Relaxed structures from a DFT study of a Si vacancy near the interface of SiO2 on the polar faces of 4H-SiC

They can include metastable forms and reference structures, such as a clean host or a free molecule. Learned potentials proposed many of the starting structures, and made any amorphous part.

A periodic cell (C182H16O126Si239, charge -1, net moment 1 μB), relaxed in HSE06:
563
Lattice="10.6704 11.089 0 -11.524 11.089 0 -0.8096 0.6209 25.9901" pbc="T T T"
C 4.11 4.672 0.547
C 3.641 15.716 0.505
C 2.729 18.709 0.632
C 0.987 5.297 0.748
C -4.943 6.867 0.716
C 3.179 7.628 0.66
C -2.824 9.041 0.715
C -3.552 12.158 0.745
C -6.561 12.75 0.669
C 4.515 12.721 0.676
C 0.576 16.325 0.671
C 1.899 2.378 0.784
C -1.077 3.044 0.813
C -1.907 6.065 0.818
C 6.308 6.979 0.849
C 0.187 8.286 0.821
C 8.167 8.877 0.847
C -5.795 9.825 0.79
C 5.29 9.835 0.814
C -8.793 10.545 0.777
C 2.319 10.556 0.78
C -0.668 11.199 0.787
C 10.398 11.165 0.815
C 7.538 12.131 0.754
C 1.484 13.444 0.784
C -1.473 14.116 0.836
C 6.61 14.978 0.799
C -4.376 15.073 0.828
C -0.31 19.314 0.825
Si -0.906 17.467 1.148
Si 2.77 5.859 1.201
Si 3.207 13.985 1.246
Si 2.303 16.932 1.165
Si -6.236 8.091 1.336
Si -4.066 10.347 1.278
Si 7.013 10.325 1.311
Si -7.874 14.002 1.259
Si 5.306 16.219 1.302
Si -5.7 16.278 1.344
Si 1.409 19.868 1.348
Si 0.615 3.575 1.405
Si -2.357 4.317 1.407
Si -3.244 7.327 1.356
Si 4.88 8.113 1.378
Si 1.897 8.82 1.364
Si -1.113 9.503 1.388
Si -7.066 11.052 1.371
Si 4.025 11.053 1.389
Si -10.073 11.734 1.404
Si 1.035 11.745 1.401
Si -4.876 13.33 1.367
Si 6.172 13.264 1.375
Si 0.205 14.648 1.393
Si -1.582 20.516 1.419
Si -0.22 6.582 1.451
Si 9.205 12.442 1.524
Si -1.883 12.46 1.52
Si -2.616 15.537 1.464
C -3.992 18.731 1.545
C 2.748 5.848 3.146
C 2.312 16.931 3.117
C -3.714 18.46 3.058
C -3.226 7.323 3.239
C -6.23 8.076 3.218
C 4.855 8.09 3.249
C -4.07 10.319 3.197
C 7.016 10.332 3.218
C -7.07 11.038 3.248
C -4.931 13.252 3.25
C -7.903 13.993 3.18
C 3.191 13.991 3.175
C -5.801 16.21 3.222
C 5.292 16.207 3.203
C -0.7 17.638 3.183
C 1.46 19.889 3.231
C 0.618 3.61 3.281
C -2.365 4.36 3.277
C -0.225 6.573 3.303
C 1.895 8.81 3.25
C -1.104 9.523 3.27
C 4.024 11.045 3.265
C -10.061 11.756 3.278
C 1.036 11.758 3.279
C 6.162 13.249 3.257
C 0.19 14.699 3.274
C -2.796 15.433 3.327
C -1.539 20.612 3.282
C -1.929 12.477 3.354
C 9.169 12.479 3.354
Si 2.34 4.129 3.833
Si 4.444 6.351 3.838
Si -4.516 8.577 3.833
Si 6.572 8.589 3.833
Si 1.904 15.22 3.819
Si -4.082 16.712 3.808
Si 4 17.435 3.818
Si 1.004 18.145 3.786
Si -1.968 18.867 3.802
Si 0.206 1.895 3.932
Si -0.656 4.846 3.901
Si -3.669 5.6 3.857
Si 1.492 7.076 3.863
Si -1.522 7.808 3.894
Si -7.51 9.303 3.858
Si 3.591 9.319 3.885
Si 0.609 10.031 3.891
Si 8.715 10.75 3.91
Si -2.379 10.755 3.906
Si -5.36 11.527 3.859
Si 5.731 11.53 3.88
Si -8.344 12.27 3.862
Si 2.748 12.277 3.869
Si -0.224 12.993 3.928
Si -3.231 13.73 3.907
Si 7.866 13.726 3.902
Si -6.212 14.483 3.853
Si 4.874 14.484 3.851
Si -1.088 15.953 3.882
Si 0.179 21.106 3.88
C 2.339 4.129 5.743
C -3.663 5.6 5.749
C 4.444 6.351 5.738
C -4.516 8.569 5.734
C 6.579 8.574 5.737
C 1.912 15.217 5.733
C -4.087 16.712 5.719
C 4.015 17.437 5.724
C 1.044 18.16 5.713
C -1.968 18.889 5.721
C 0.195 1.9 5.804
C -0.66 4.852 5.779
C 1.487 7.077 5.757
C -1.519 7.81 5.776
C -7.502 9.305 5.755
C 3.595 9.312 5.775
C 0.613 10.033 5.785
C -2.381 10.755 5.787
C 8.713 10.76 5.787
C -5.363 11.509 5.754
C 5.732 11.514 5.768
C -8.346 12.265 5.764
C 2.748 12.268 5.77
C -0.233 12.989 5.803
C -3.237 13.718 5.788
C 7.863 13.725 5.781
C -6.215 14.475 5.752
C 4.879 14.475 5.75
C -1.081 15.94 5.77
C 0.184 21.119 5.773
Si -2.801 15.46 6.35
Si -5.793 16.211 6.348
Si -0.66 17.67 6.341
Si -3.668 18.426 6.35
Si 0.636 3.63 6.383
Si -2.377 4.366 6.375
Si 2.757 5.848 6.387
Si -0.222 6.582 6.374
Si -3.242 7.332 6.36
Si -6.224 8.07 6.362
Si 4.877 8.074 6.372
Si 1.899 8.803 6.397
Si -1.095 9.534 6.402
Si -4.091 10.281 6.393
Si 7.005 10.283 6.397
Si -7.068 11.026 6.385
Si 4.027 11.034 6.398
Si -10.049 11.755 6.401
Si 1.046 11.763 6.407
Si -1.953 12.487 6.388
Si 9.145 12.486 6.388
Si -4.944 13.228 6.38
Si 6.15 13.233 6.382
Si -7.914 13.984 6.388
Si 3.177 13.989 6.387
Si 0.207 14.724 6.375
Si 5.291 16.207 6.357
Si 2.317 16.941 6.363
Si 1.467 19.879 6.369
Si -1.528 20.61 6.374
C -0.217 6.585 8.25
C -3.241 7.337 8.237
C -2.801 15.453 8.238
C -5.799 16.207 8.236
C 5.292 16.207 8.241
C -0.649 17.679 8.229
C -3.668 18.428 8.229
C 0.64 3.631 8.261
C -2.372 4.362 8.253
C 2.755 5.845 8.284
C -6.217 8.068 8.26
C 4.88 8.07 8.268
C 1.901 8.801 8.287
C -1.091 9.538 8.287
C -4.089 10.283 8.287
C 7.007 10.285 8.289
C -7.068 11.023 8.284
C 4.028 11.027 8.294
C -10.05 11.761 8.29
C 1.047 11.763 8.297
C -1.952 12.481 8.261
C 9.144 12.483 8.259
C -4.95 13.217 8.263
C 6.148 13.221 8.264
C -7.915 13.977 8.286
C 3.181 13.979 8.287
C 0.213 14.721 8.256
C 2.323 16.937 8.268
C 1.473 19.886 8.267
C -1.521 20.622 8.267
Si -1.061 3.108 8.847
Si -1.94 6.119 8.823
Si -1.49 14.2 8.839
Si -4.536 14.951 8.827
Si 6.558 14.952 8.833
Si -2.367 17.209 8.811
Si 1.049 5.349 8.911
Si -4.94 6.836 8.883
Si -7.916 7.569 8.905
Si 3.185 7.569 8.917
Si 0.193 8.304 8.903
Si -2.807 9.05 8.901
Si -5.795 9.786 8.916
Si 5.303 9.789 8.922
Si -8.771 10.521 8.906
Si 2.327 10.527 8.919
Si -0.669 11.27 8.909
Si -3.655 12.01 8.913
Si 7.442 12.011 8.914
Si -6.647 12.742 8.937
Si 4.45 12.746 8.94
Si -9.618 13.491 8.921
Si 1.477 13.495 8.922
Si -7.491 15.701 8.912
Si 3.598 15.704 8.909
Si 0.617 16.442 8.896
Si -5.363 17.925 8.881
Si -0.235 19.391 8.886
Si -3.232 20.138 8.894
Si -1.097 22.353 8.897
C -1.047 3.095 10.707
C -1.938 6.123 10.671
C -1.475 14.184 10.702
C -4.545 14.939 10.678
C 6.552 14.94 10.683
C -2.365 17.212 10.661
C 1.049 5.344 10.819
C -4.935 6.833 10.78
C -7.908 7.57 10.813
C 3.19 7.569 10.822
C 0.191 8.297 10.793
C -2.805 9.047 10.796
C -5.792 9.786 10.822
C 5.306 9.787 10.826
C -8.773 10.524 10.797
C 2.325 10.527 10.807
C -11.769 11.274 10.791
C -0.671 11.276 10.8
C -3.649 12.013 10.824
C 7.448 12.014 10.823
C -9.62 13.5 10.827
C 1.477 13.501 10.828
C -7.488 15.7 10.819
C 3.607 15.701 10.817
C 0.621 16.435 10.809
C -5.361 17.922 10.779
C -0.236 19.386 10.78
C -3.232 20.136 10.79
C -6.648 12.74 10.866
C 4.449 12.742 10.869
Si -2.368 4.356 11.087
Si -2.795 15.446 11.081
Si -1.513 1.426 11.447
Si -5.331 5.096 11.381
Si -0.261 6.562 11.394
Si -3.22 7.301 11.382
Si -9.204 8.8 11.409
Si 1.894 8.801 11.418
Si -1.088 9.545 11.393
Si -4.081 10.282 11.436
Si 7.018 10.282 11.434
Si -10.056 11.764 11.399
Si 1.042 11.767 11.406
Si -1.94 12.517 11.449
Si -4.922 13.255 11.444
Si 6.175 13.256 11.446
Si 0.172 14.714 11.448
Si -5.755 16.184 11.38
Si 2.333 16.935 11.443
Si -0.688 17.652 11.384
Si -3.644 18.39 11.376
Si -1.513 20.632 11.385
Si 0.6 3.622 11.454
Si 2.762 5.844 11.45
Si -6.201 8.062 11.456
Si 4.899 8.062 11.459
Si -7.08 10.999 11.474
Si 4.02 11.001 11.481
Si -7.926 13.992 11.494
Si 3.17 13.994 11.495
C -2.36 4.338 12.81
C -2.788 15.427 12.805
C -5.282 5.081 13.261
C -0.288 6.531 13.294
C -3.199 7.268 13.277
C -9.221 8.795 13.285
C 1.876 8.796 13.293
C -1.083 9.558 13.262
C -4.08 10.28 13.325
C 7.019 10.28 13.322
C -10.051 11.767 13.257
C 1.048 11.768 13.264
C -5.708 16.171 13.26
C 2.355 16.949 13.349
C -0.714 17.62 13.285
C -3.625 18.358 13.272
C -1.509 20.646 13.255
C -1.517 1.452 13.424
C 0.561 3.626 13.408
C 2.782 5.858 13.356
C -6.181 8.055 13.399
C 4.918 8.055 13.402
C -7.08 10.98 13.398
C 4.02 10.982 13.406
C -1.944 12.542 13.428
C -4.906 13.268 13.376
C 6.192 13.268 13.377
C 0.134 14.716 13.403
C -7.945 14.012 13.457
C 3.153 14.012 13.458
Si -0.907 4.792 13.839
Si -3.462 5.436 13.784
Si -1.504 7.813 13.839
Si -1.334 15.883 13.833
Si -3.888 16.526 13.78
Si -1.93 18.902 13.832
Si -2.744 2.881 13.866
Si -6.544 6.298 13.913
Si 4.554 6.298 13.914
Si 1.418 7.071 13.891
Si -10.481 10.045 13.874
Si 0.616 10.046 13.881
Si -2.371 10.774 13.927
Si 8.728 10.773 13.921
Si -3.171 13.972 13.865
Si 0.991 18.16 13.884
Si 0.221 1.872 13.988
Si 2.243 4.197 14.039
Si -4.436 8.526 13.954
Si 6.664 8.525 13.951
Si -7.544 9.214 14.026
Si 3.555 9.215 14.032
Si -5.357 11.519 13.96
Si 5.745 11.52 13.962
Si -8.366 12.237 13.953
Si 2.732 12.238 13.96
Si -0.204 12.963 13.99
Si -6.178 14.505 13.952
Si 4.92 14.505 13.953
Si 1.817 15.287 14.032
C -2.381 4.405 15.126
C -2.807 15.498 15.122
H 1.259 7.14 15.339
H 0.832 18.229 15.332
O -6.301 6.161 15.542
O 4.793 6.161 15.543
O -1.56 7.938 15.469
O -10.427 10.212 15.519
O 0.669 10.213 15.525
O -1.984 19.029 15.463
O 0.421 1.652 15.649
O -4.107 8.557 15.585
O 6.994 8.557 15.581
O -7.77 8.935 15.645
O -2.365 10.505 15.557
O 8.736 10.508 15.552
O -5.46 11.533 15.578
O 5.661 11.541 15.58
O -8.575 12.118 15.582
O 2.524 12.117 15.59
O -6.012 14.718 15.582
O 5.088 14.718 15.584
O 1.566 15.576 15.648
O 1.99 4.484 15.658
O 3.328 8.938 15.651
O 0.001 12.745 15.651
Si -2.612 8.995 16.121
Si -3.035 20.086 16.115
H -2.399 4.443 16.212
Si -9.997 11.631 16.209
Si 1.102 11.629 16.217
H -2.824 15.538 16.207
Si -6.338 16.003 16.51
Si 4.761 16.003 16.51
H -0.705 1.751 17.113
Si 2.401 5.135 17.093
O 2.443 6.749 17.084
Si -8.019 8.244 17.106
Si 3.079 8.243 17.11
Si -5.309 11.836 17.142
Si 5.809 11.825 17.148
H -1.126 12.854 17.079
Si 1.974 16.223 17.084
O 2.015 17.838 17.083
O -4.077 12.857 17.331
O 7.035 12.848 17.361
O -7.643 15.66 17.397
O 3.454 15.662 17.394
O -4.826 5.272 17.648
O -5.252 16.365 17.642
O -2.345 8.927 17.688
O 4.472 12.526 17.745
O -6.642 12.552 17.734
O -2.769 20.025 17.681
O -6.563 8.185 17.793
O 4.535 8.181 17.795
O -9.868 11.492 17.808
O 1.226 11.482 17.817
O -5.038 10.404 17.861
O 6.08 10.387 17.851
O -1.508 12.626 17.935
O -1.072 1.535 17.979
O -9.011 9.098 18.057
O 2.086 9.092 18.066
O 1.517 4.597 18.335
O 1.084 15.665 18.311
Si -2.913 13.239 18.383
Si 8.188 13.229 18.426
O -2.378 3.764 18.544
O -2.807 14.861 18.497
Si -5.523 9.067 18.642
Si 5.584 9.059 18.636
O -2.152 6.468 18.734
O -2.567 17.563 18.703
Si -2.705 7.981 18.942
Si -9.614 10.322 18.929
Si 1.49 10.317 18.943
Si -3.126 19.07 18.928
O -4.316 8.075 19.048
O -4.738 19.148 19.036
Si -6.972 13.307 19.134
Si 4.13 13.288 19.136
Si -5.226 5.029 19.241
O 2.565 13.664 19.239
Si -5.639 16.124 19.238
O -8.531 13.699 19.276
O -6.041 14.574 19.402
O 5.048 14.566 19.401
Si -2.407 5.062 19.513
Si -2.819 16.153 19.476
Si 1.47 14.775 19.625
O -0.354 21.113 19.643
Si 1.895 3.72 19.661
H -6.275 5.929 19.709
O 0.085 10.019 19.671
H -6.685 17.024 19.714
O -3.333 12.546 19.783
O 7.764 12.532 19.824
O -6.237 9.554 19.991
O 4.879 9.555 19.985
O -3.891 5.218 20.137
O -8.58 10.665 20.15
O -4.295 16.309 20.119
O 0.537 3.024 20.198
O 2.532 10.652 20.159
O 0.112 14.079 20.162
O -2.036 8.594 20.262
O -6.557 12.252 20.271
O 4.541 12.25 20.294
O -2.467 19.685 20.251
O -1.722 15.926 20.627
O -1.324 4.841 20.685
Si -7.034 10.77 20.669
Si 4.08 10.76 20.679
Si -0.992 9.683 20.829
O 2.051 15.703 20.844
Si -1.41 20.762 20.815
O 2.459 4.656 20.886
Si -0.498 3.596 21.318
O -1.841 10.969 21.318
O 9.279 10.955 21.341
Si 8.274 12.229 21.324
Si -2.835 12.252 21.287
Si -0.916 14.678 21.276
O -1.957 13.543 21.733
O 0.731 17.772 21.721
O -1.523 2.442 21.761
O 1.081 6.691 21.772
O -0.616 20.065 22.038
O -0.222 9.002 22.081
Si 1.286 16.307 22.148
Si 1.69 5.246 22.195
O -6.569 10.696 22.217
O 4.553 10.658 22.225
O -4.166 12.034 22.204
O 6.96 11.982 22.263
O 0.446 4.217 22.503
O 0.031 15.293 22.451
Si -0.161 18.685 22.723
Si 0.234 7.631 22.782
Si -5.467 11.546 23.069
Si 5.662 11.457 23.118
O -1.446 17.792 23.143
O -1.084 6.787 23.243
O 2.58 5.516 23.521
O 2.174 16.528 23.476
O -6.301 12.676 23.835
O 4.828 12.575 23.907
O 1.211 7.914 24.047
O 0.767 18.976 24.018
O -2.23 4.446 24.132
O -2.7 15.644 24.213
O -6.002 6.004 24.327
O -7.146 8.204 24.292
O -4.41 8.263 24.312
O -8.732 10.114 24.346
O 6.185 10.529 24.321
O -4.928 10.668 24.298
O -7.402 14.805 24.258
O 3.783 14.767 24.258
O -1.355 1.997 24.362
O 4.012 8.21 24.395
O 2.389 10.118 24.361
O -2.384 10.413 24.363
O -11.11 11.249 24.368
O 0.006 11.287 24.357
O -8.886 12.669 24.405
O 2.229 12.672 24.392
O -1.771 13.164 24.355
O -6.419 17.101 24.43
O -4.739 19.221 24.355
Si -1.481 5.867 24.505
Si -1.784 16.999 24.512
O -2.825 21.418 24.491
Si 3.291 16.237 24.615
Si -7.82 16.281 24.658
Si -5.771 7.525 24.842
Si -8.65 8.562 24.779
Si 2.484 8.57 24.808
Si -7.435 13.306 24.777
Si 3.688 13.273 24.787
Si 5.399 7.522 24.946
Si -3.776 9.697 24.854
Si -9.605 11.32 24.931
Si 1.508 11.331 24.929
Si -1.463 11.669 24.916
Si 7.325 9.567 24.951
Si 9.625 11.603 24.959
Si -2.294 3.11 25.083
Si -2.716 14.267 25.108
O -0.358 16.587 25.246
O -0.075 5.667 25.325
O -2.532 6.747 25.375
O 7.013 13.238 25.37
O -4.075 13.275 25.364
O -2.444 18.035 25.538
H 1.006 3.008 25.68
H -0.642 8.867 25.717
H -6.637 10.458 25.687
H 4.454 10.462 25.712
H 0.58 14.088 25.682
H 5.832 15.581 25.696
H -5.168 15.696 25.724
H -1.13 20.007 25.723
